Relaxed structures: Pnma Sr3SiO(001) on Pm-3m SrTiO3(110)

1 cell of Sr3SiO(001) on 3 of SrTiO3(110), with [100] along [1-11]; the film is strained by −4.9% and −5.0% in the plane and +3.3% along its normal. The learned potential PET-MAD placed the film on the substrate, for up to three pairs of terminations. DFT then relaxed up to 6 Å on each side of the interface, with the rest of the substrate held and the rest of the film rigid, and the same atoms of each slab alone.

The interface (77 O, 14 Si, 63 Sr and 21 Ti atoms), relaxed in r2SCAN+rVV10:
175
Lattice="3.902 5.5182 0 -7.804 5.5182 0 0 0 60.48" pbc="T T F"
O -5.85 4.438 7.558
O -1.948 4.438 7.558
O 1.954 4.438 7.558
O 0.002 2.602 8.464
O -3.9 8.12 8.464
O 0.002 8.12 8.464
Sr 0.002 0.075 8.64
Ti -1.95 3.034 8.587
Ti 1.952 3.034 8.587
Sr -3.901 5.593 8.64
Sr 0.001 5.593 8.64
Ti -1.95 8.552 8.587
O -5.852 6.721 9.877
O -1.95 6.721 9.877
O 1.952 6.721 9.877
O -1.952 3.964 10.137
O 1.951 3.964 10.137
O -1.952 9.482 10.137
Sr -3.901 2.793 11.41
Sr 0.001 2.793 11.41
O -3.902 5.501 11.372
O 0 5.502 11.372
Ti -5.851 5.583 11.364
Ti -1.949 5.583 11.364
Ti 1.953 5.583 11.364
Sr -3.901 8.312 11.41
O -3.902 11.02 11.372
O -1.951 1.38 12.757
O -5.853 4.139 12.757
O -1.951 4.139 12.757
O 1.951 4.139 12.757
O -5.853 6.898 12.757
O -1.951 6.898 12.757
Sr 0 0 14.136
O -3.902 2.759 14.136
Ti -1.951 2.759 14.136
O 0 2.759 14.136
Ti 1.951 2.759 14.136
Sr -3.902 5.518 14.136
Sr 0 5.518 14.136
O -3.902 8.277 14.136
Ti -1.951 8.277 14.136
O -1.951 1.38 15.516
O -5.853 4.139 15.516
O -1.951 4.139 15.516
O 1.951 4.139 15.516
O -5.853 6.898 15.516
O -1.951 6.898 15.516
O 0 0 16.895
Sr -3.902 2.759 16.895
Sr 0 2.759 16.895
Ti -5.853 5.518 16.895
O -3.902 5.518 16.895
Ti -1.951 5.518 16.895
O 0 5.518 16.895
Ti 1.951 5.518 16.895
Sr -3.902 8.277 16.895
O -1.951 1.38 18.275
O -5.853 4.139 18.275
O -1.951 4.139 18.275
O 1.951 4.139 18.275
O -5.853 6.898 18.275
O -1.951 6.898 18.275
Sr 0 0 19.655
O -3.902 2.759 19.655
Ti -1.951 2.759 19.655
O 0 2.759 19.655
Ti 1.951 2.759 19.655
Sr -3.902 5.518 19.655
Sr 0 5.518 19.655
O -3.902 8.277 19.655
Ti -1.951 8.277 19.655
O -5.869 4.183 21.035
O -1.944 4.175 21.039
O 1.963 4.184 21.046
O -5.841 6.956 21.15
O -1.978 1.429 21.159
O -1.927 6.943 21.152
Sr 0.006 2.776 22.326
Sr -3.87 8.259 22.309
Sr -0.016 8.268 22.334
Ti -5.839 5.533 22.397
Ti -1.946 5.535 22.425
Ti 1.948 5.533 22.404
O 0.009 0.055 22.478
O 0.003 5.431 22.518
O -3.901 5.5 22.453
O -2.057 3.926 23.728
O 2.12 3.933 23.737
O -1.966 9.409 23.715
O -5.776 6.638 24.06
O 1.87 6.647 24.071
O -1.953 6.672 24.053
Sr -7.796 5.526 25.008
O 0.013 2.539 25.053
Ti -1.894 2.809 25.113
Sr -3.88 5.45 25.088
Ti -5.819 8.323 25.114
Sr -0.007 5.466 25.168
Ti -1.956 8.404 25.23
O -0.033 8.052 25.543
O -3.893 7.985 25.572
O -5.939 4.312 26.34
O 1.769 3.995 26.472
O -1.791 4.063 26.454
Sr -4.079 9.341 27.986
Sr -3.396 3.081 28.051
Sr 0.154 3.607 28.473
Si 2.164 6.295 29.473
O -5.53 7.875 29.508
O -1.832 4.682 29.6
Sr -3.659 6.264 29.753
Si -1.787 8.945 30.011
Sr -6.823 6.442 31.051
Sr -0.553 6.086 31.226
Sr -2.392 3.326 31.426
Sr -4.94 9.177 31.465
Sr -1.733 9.021 32.92
Si -3.627 6.328 33.134
O 0.256 7.67 33.289
O -3.654 10.465 33.264
Si 0.242 3.534 33.365
Sr 2.199 6.298 33.691
Sr -2.839 3.809 34.898
Sr -6.259 6.236 34.892
Sr -0.89 6.572 35.215
Sr -4.308 8.998 35.219
Sr 0.249 3.54 36.417
Si 2.136 6.228 36.843
O -1.713 4.905 36.894
O -5.618 7.665 36.894
Si -1.664 9.105 36.939
Sr -3.675 6.273 37.368
Sr -2.537 3.241 38.575
Sr -6.926 6.33 38.568
Sr -0.587 5.998 38.89
Sr -4.973 9.087 38.895
Sr -1.723 9.032 40.094
Si -3.614 6.344 40.521
Si 0.189 3.465 40.616
O 0.236 7.665 40.571
O -3.665 10.423 40.57
Sr 2.199 6.298 41.044
Sr -6.259 6.236 42.245
Sr -2.839 3.809 42.251
Sr -0.89 6.572 42.568
Sr -4.308 8.998 42.572
Sr 0.249 3.54 43.77
O -1.713 4.905 44.248
Si 2.136 6.228 44.196
O -5.618 7.665 44.247
Si -1.664 9.105 44.292
Sr -3.675 6.273 44.721
Sr -2.537 3.241 45.929
Sr -6.926 6.33 45.921
Sr -0.587 5.998 46.243
Sr -4.973 9.087 46.248
Sr -1.723 9.032 47.447
Si -3.622 6.356 47.808
O 0.238 7.657 47.885
O -3.677 10.423 47.882
Si 0.228 3.518 48.039
Sr 2.224 6.341 48.339
Sr -2.803 3.831 49.55
Sr -6.272 6.281 49.549
Sr -0.843 6.441 49.907
Sr -4.462 8.998 49.908
Si -1.67 9.114 51.348
Si 2.217 6.328 51.387
O -1.896 4.8 51.647
O -5.661 7.462 51.649
Sr 0.329 3.662 51.657
Sr -3.467 6.566 52.271
Sr -3.029 3.019 52.922
Sr -6.958 5.8 52.921

The strained slab of Pnma Sr3SiO(001) alone (14 O, 14 Si and 42 Sr atoms), relaxed in r2SCAN+rVV10:
70
Lattice="3.902 5.5182 0 -7.804 5.5182 0 0 0 38.4" pbc="T T F"
Sr -0.305 6.888 6.828
Sr -4.167 9.619 6.829
Sr 0.133 3.327 7.57
O -1.444 5.119 8.119
Sr -3.677 6.217 8.126
O -5.456 7.956 8.12
Si 2.236 6.301 8.403
Si -1.662 9.065 8.412
Sr -2.487 3.469 9.891
Sr -6.665 6.422 9.89
Sr -0.545 6.088 10.2
Sr -4.842 9.125 10.203
Sr -1.661 9.066 11.455
Si -3.57 6.363 11.703
Si 0.286 3.544 11.938
O 0.332 7.757 11.88
O -3.56 10.51 11.882
Sr 2.285 6.373 12.323
Sr -2.753 3.884 13.529
Sr -6.173 6.311 13.523
Sr -0.804 6.647 13.846
Sr -4.222 9.072 13.85
Sr 0.335 3.615 15.049
O -1.627 4.98 15.526
Si 2.222 6.303 15.475
O -5.532 7.74 15.525
Si -1.578 9.18 15.57
Sr -3.589 6.348 15.999
Sr -2.451 3.316 17.207
Sr -6.84 6.405 17.199
Sr -0.501 6.073 17.521
Sr -4.887 9.162 17.527
Sr -1.637 9.107 18.725
Si 0.275 3.54 19.247
Si -3.528 6.419 19.153
O 0.322 7.74 19.202
O -3.579 10.498 19.201
Sr 2.285 6.373 19.676
Sr -2.753 3.884 20.882
Sr -6.173 6.311 20.876
Sr -0.804 6.647 21.2
Sr -4.222 9.072 21.203
Sr 0.335 3.615 22.402
Si 2.222 6.303 22.828
O -1.627 4.98 22.879
O -5.532 7.74 22.878
Si -1.578 9.18 22.924
Sr -3.589 6.348 23.352
Sr -2.451 3.316 24.56
Sr -6.84 6.405 24.552
Sr -0.501 6.073 24.874
Sr -4.887 9.162 24.88
Sr -1.637 9.107 26.078
Si -3.536 6.431 26.44
O 0.324 7.732 26.517
O -3.591 10.498 26.513
Si 0.315 3.593 26.67
Sr 2.31 6.416 26.97
Sr -2.716 3.906 28.181
Sr -6.186 6.356 28.181
Sr -0.757 6.516 28.538
Sr -4.376 9.073 28.539
Si 2.303 6.403 30.018
Si -1.584 9.189 29.979
Sr 0.415 3.737 30.288
O -1.81 4.875 30.278
O -5.575 7.537 30.28
Sr -3.381 6.641 30.902
Sr -2.943 3.094 31.553
Sr -6.872 5.875 31.553

The strained slab of Pnma Sr3SiO(001) alone (14 O, 14 Si and 42 Sr atoms), relaxed in r2SCAN+rVV10:
70
Lattice="3.902 5.5182 0 -7.804 5.5182 0 0 0 38.4" pbc="T T F"
Sr 0.602 2.92 6.78
Sr -4.212 4.166 6.816
Sr -3.742 9.117 7.603
O 1.925 4.605 8.057
Sr 0.189 6.332 8.148
O -1.631 8.01 8.111
Si -5.718 6.305 8.38
Si -1.789 3.558 8.452
Sr -2.891 6.444 9.835
Sr -0.697 0.655 10.006
Sr 1.357 3.464 10.103
Sr -4.96 3.623 10.209
Sr -1.809 3.546 11.473
Si 0.194 6.36 11.707
O 0.158 2.187 11.889
O -3.703 4.991 11.881
Si -3.75 9.091 11.925
Sr -5.673 6.342 12.324
Sr 0.989 3.866 13.524
Sr -2.439 6.28 13.53
Sr -4.386 3.521 13.848
Sr -0.96 1.107 13.851
Sr -3.721 9.102 15.05
O 2.123 4.946 15.526
Si -5.718 6.259 15.476
O -1.781 7.708 15.527
Si -1.739 3.636 15.572
Sr 0.163 6.314 16
Sr 1.3 3.268 17.201
Sr -3.075 6.376 17.208
Sr -0.653 0.51 17.528
Sr -5.027 3.615 17.522
Sr -1.788 3.556 18.726
O 0.17 2.189 19.203
O -3.73 4.947 19.203
Si 0.21 6.395 19.154
Si -3.773 9.021 19.248
Sr -5.673 6.342 19.677
Sr 0.989 3.866 20.877
Sr -2.439 6.28 20.883
Sr -0.96 1.107 21.204
Sr -4.386 3.521 21.201
Sr -3.721 9.102 22.403
Si -5.718 6.259 22.829
Si -1.739 3.636 22.925
O 2.123 4.946 22.88
O -1.781 7.708 22.88
Sr 0.163 6.314 23.354
Sr 1.3 3.268 24.554
Sr -3.075 6.376 24.561
Sr -0.653 0.51 24.881
Sr -5.027 3.615 24.875
Sr -1.788 3.556 26.079
O 0.182 2.189 26.512
O -3.752 4.918 26.515
Si 0.195 6.33 26.46
Si -3.76 9.051 26.675
Sr -5.657 6.345 26.948
Sr -2.476 6.275 28.18
Sr -1.046 0.939 28.297
Sr 1.044 3.729 28.399
Sr -4.554 3.46 28.589
Si -1.736 3.601 30.003
Si -5.674 6.334 29.973
O -1.912 7.402 30.303
Sr -3.746 9.086 30.277
O 2.304 5.296 30.353
Sr 0.177 6.291 30.887
Sr -0.269 1.469 31.596
Sr -3.243 5.726 31.563
